Relaxed surfaces of AlRe3Mo10 (P4/mmm)

Miller indices refer to the conventional cell with roughly a = 3.1 Å, c = 21.9 Å. A slab's termination, or an adsorbate's site, needn't be the most stable one. Unless it was free, the lattice is the bulk crystal's, which may come from another functional.

A (001) slab (1 Al, 10 Mo and 3 Re atoms), relaxed in r2SCAN with the first 8 atoms held:
14
Lattice="3.1324 0 0 0 3.1324 0 0 0 34.8785" pbc="T T F"
Mo 1.566 1.566 11.942
Mo 0 0 13.467
Mo 1.566 1.566 15.085
Mo 0 0 16.638
Re 1.566 1.566 18.22
Mo 0 0 19.801
Mo 1.566 1.566 21.355
Mo 0 0 22.972
Al 0 0 7.432
Re 1.566 1.566 8.796
Mo 0 0 10.316
Mo 1.566 1.566 24.485
Mo 0 0 26.175
Re 1.566 1.566 27.466

A (001) slab (2 Al, 20 Mo and 6 Re atoms), relaxed in r2SCAN:
28
Lattice="3.1324 0 0 0 6.2649 0 0 0 36.4393" pbc="T T F"
Al 0 0 7.466
Re 1.566 1.583 8.876
Re 1.566 4.682 8.876
Mo 0 0 10.294
Mo 0 3.132 10.286
Mo 1.566 1.574 11.942
Mo 1.566 4.691 11.942
Mo 0 0 13.457
Mo 0 3.132 13.469
Mo 1.566 1.566 15.086
Mo 1.566 4.699 15.086
Mo 0 0 16.635
Mo 0 3.132 16.641
Re 1.566 1.566 18.22
Re 1.566 4.699 18.22
Mo 0 0 19.799
Mo 0 3.132 19.804
Mo 1.566 1.566 21.354
Mo 1.566 4.699 21.354
Mo 0 0 22.97
Mo 0 3.132 22.983
Mo 1.566 1.558 24.497
Mo 1.566 4.707 24.497
Mo 0 3.132 26.145
Mo 0 0 26.153
Re 1.566 1.55 27.563
Re 1.566 4.715 27.563
Al 0 3.132 28.973

A (110) slab (5 Al, 50 Mo and 15 Re atoms), relaxed in r2SCAN:
70
Lattice="4.4299 0 0 0 21.8593 0 0 0 23.4399" pbc="T T F"
Al 0 0 7.101
Mo 0 2.864 7.331
Mo 2.215 4.611 7.338
Mo 0 9.383 7.337
Mo 0 12.476 7.337
Mo 2.215 17.249 7.338
Mo 0 18.995 7.331
Mo 0 6.135 7.355
Mo 2.215 7.812 7.354
Mo 2.215 14.047 7.354
Mo 0 15.724 7.355
Re 2.215 1.454 7.47
Re 2.215 10.93 7.495
Re 2.215 20.405 7.47
Re 0 1.555 9.532
Mo 2.215 3.008 9.475
Mo 0 4.642 9.453
Mo 2.215 6.17 9.47
Mo 0 7.78 9.468
Mo 2.215 9.324 9.498
Re 0 10.93 9.493
Mo 2.215 12.535 9.498
Mo 0 14.079 9.468
Mo 2.215 15.689 9.47
Mo 0 17.217 9.453
Mo 2.215 18.851 9.475
Re 0 20.305 9.532
Al 2.215 0 9.659
Al 0 0 11.72
Re 2.215 1.595 11.72
Mo 0 3.026 11.72
Mo 2.215 4.663 11.72
Mo 0 6.168 11.72
Mo 2.215 7.784 11.72
Mo 0 9.334 11.72
Re 2.215 10.93 11.72
Mo 0 12.525 11.72
Mo 2.215 14.075 11.72
Mo 0 15.692 11.72
Mo 2.215 17.196 11.72
Mo 0 18.833 11.72
Re 2.215 20.265 11.72
Al 2.215 0 13.781
Re 0 1.555 13.908
Mo 2.215 9.324 13.942
Re 0 10.93 13.947
Mo 2.215 12.535 13.942
Re 0 20.305 13.908
Mo 2.215 3.008 13.965
Mo 0 4.642 13.986
Mo 2.215 6.17 13.97
Mo 0 7.78 13.972
Mo 0 14.079 13.972
Mo 2.215 15.689 13.97
Mo 0 17.217 13.986
Mo 2.215 18.851 13.965
Re 2.215 10.93 15.945
Re 2.215 1.454 15.97
Re 2.215 20.405 15.97
Mo 0 2.864 16.109
Mo 2.215 4.611 16.101
Mo 0 6.135 16.085
Mo 2.215 7.812 16.086
Mo 0 9.383 16.103
Mo 0 12.476 16.103
Mo 2.215 14.047 16.086
Mo 0 15.724 16.085
Mo 2.215 17.249 16.101
Mo 0 18.995 16.109
Al 0 0 16.339

A (107) slab (5 Al, 50 Mo and 15 Re atoms), relaxed in r2SCAN:
70
Lattice="3.1324 0 0 0 30.9617 0 0 0 23.6014" pbc="T T F"
Mo 1.566 22.192 7.344
Mo 0 2.097 7.413
Mo 1.566 4.35 7.401
Mo 0 6.592 7.443
Mo 1.566 8.859 7.439
Mo 0 11.072 7.415
Mo 0 15.477 7.417
Mo 1.566 17.675 7.375
Mo 0 19.991 7.44
Mo 0 24.457 7.508
Al 0 28.667 7.454
Re 1.566 30.914 7.539
Re 1.566 13.227 7.592
Re 1.566 26.485 7.559
Mo 1.566 2.133 9.538
Mo 0 4.345 9.531
Mo 1.566 6.594 9.541
Mo 0 8.833 9.545
Mo 0 17.734 9.533
Mo 1.566 19.936 9.502
Re 1.566 11.028 9.588
Mo 0 13.279 9.633
Mo 1.566 15.496 9.557
Mo 0 22.194 9.573
Re 1.566 24.306 9.584
Mo 0 30.78 9.562
Al 0 26.481 9.711
Re 1.566 28.65 9.709
Re 1.566 22.111 11.72
Mo 0 2.113 11.776
Mo 1.566 4.37 11.766
Mo 0 6.599 11.768
Re 1.566 8.826 11.801
Mo 0 11.053 11.833
Mo 1.566 13.281 11.836
Mo 0 15.538 11.825
Mo 1.566 17.711 11.759
Mo 0 19.973 11.767
Al 0 24.306 11.801
Mo 0 28.64 11.834
Mo 1.566 30.902 11.843
Re 1.566 26.502 11.881
Re 1.566 19.963 13.893
Al 0 22.132 13.89
Mo 1.566 2.155 14.044
Mo 0 4.373 13.968
Re 1.566 6.623 14.014
Mo 0 17.833 14.04
Re 1.566 24.307 14.018
Mo 0 26.419 14.029
Mo 0 8.818 14.057
Mo 1.566 11.057 14.06
Mo 0 13.306 14.07
Mo 1.566 15.519 14.063
Mo 1.566 28.677 14.1
Mo 0 30.879 14.068
Re 1.566 4.424 16.009
Re 1.566 22.128 16.042
Re 1.566 17.699 16.063
Al 0 19.946 16.147
Mo 0 24.156 16.094
Mo 0 2.175 16.185
Mo 0 6.579 16.186
Mo 1.566 8.792 16.162
Mo 0 11.059 16.158
Mo 1.566 13.301 16.2
Mo 0 15.554 16.188
Mo 0 28.622 16.161
Mo 1.566 30.938 16.226
Mo 1.566 26.421 16.257

A (111) slab (5 Al, 50 Mo and 15 Re atoms), relaxed in r2SCAN with the first 26 atoms held:
70
Lattice="4.4299 0 0 2.215 21.9712 0 0 0 25.4418" pbc="T T F"
Al 2.215 21.525 10.755
Re 2.215 1.106 10.912
Mo 4.43 2.537 11.057
Mo 2.215 4.182 11.224
Mo 4.43 5.699 11.378
Mo 2.215 7.308 11.541
Mo 4.43 8.854 11.697
Re 2.215 10.427 11.857
Mo 4.43 12.001 12.016
Mo 2.215 13.546 12.173
Mo 4.43 15.155 12.336
Mo 2.215 16.673 12.49
Mo 4.43 18.318 12.656
Re 2.215 19.748 12.801
Al 4.43 21.301 12.959
Re 4.43 0.883 13.116
Mo 2.215 2.314 13.261
Mo 4.43 3.958 13.428
Mo 2.215 5.476 13.581
Mo 4.43 7.085 13.744
Mo 2.215 8.631 13.901
Re 4.43 10.204 14.06
Mo 2.215 11.777 14.22
Mo 4.43 13.323 14.377
Mo 2.215 14.932 14.54
Mo 4.43 16.45 14.693
Mo 4.43 9.553 7.423
Re 2.215 10.885 7.733
Mo 4.43 12.549 7.676
Mo 2.215 13.994 7.81
Mo 4.429 15.68 7.997
Mo 2.215 17.16 8.134
Mo 4.43 18.904 8.284
Al 4.43 21.799 8.343
Re 2.215 20.269 8.527
Re 4.429 1.283 8.845
Mo 2.215 2.685 8.904
Mo 4.43 4.436 9.114
Mo 2.215 5.925 9.283
Mo 4.43 7.597 9.313
Mo 2.215 9.032 9.466
Re 4.43 10.678 9.65
Mo 2.215 12.29 9.833
Mo 4.43 13.828 9.929
Mo 2.215 15.427 10.103
Mo 4.43 16.941 10.241
Mo 2.215 18.571 10.418
Re 4.43 19.999 10.604
Mo 2.215 18.083 14.874
Re 4.43 19.531 14.982
Al 2.215 21.075 15.02
Re 2.215 0.62 15.298
Mo 4.43 2.054 15.483
Mo 2.215 3.688 15.668
Mo 4.43 5.238 15.812
Mo 2.215 6.873 16.042
Mo 4.43 8.371 16.145
Re 2.215 9.939 16.059
Mo 4.43 11.503 16.342
Mo 2.215 13.069 16.479
Mo 4.43 14.753 16.644
Mo 2.215 16.259 16.823
Mo 4.43 17.989 17.022
Re 2.215 19.411 17.041
Re 4.43 0.307 17.346
Mo 2.216 1.709 17.625
Al 4.43 20.813 17.572
Mo 4.43 3.357 17.754
Mo 2.215 4.879 17.866
Mo 4.43 6.421 17.978
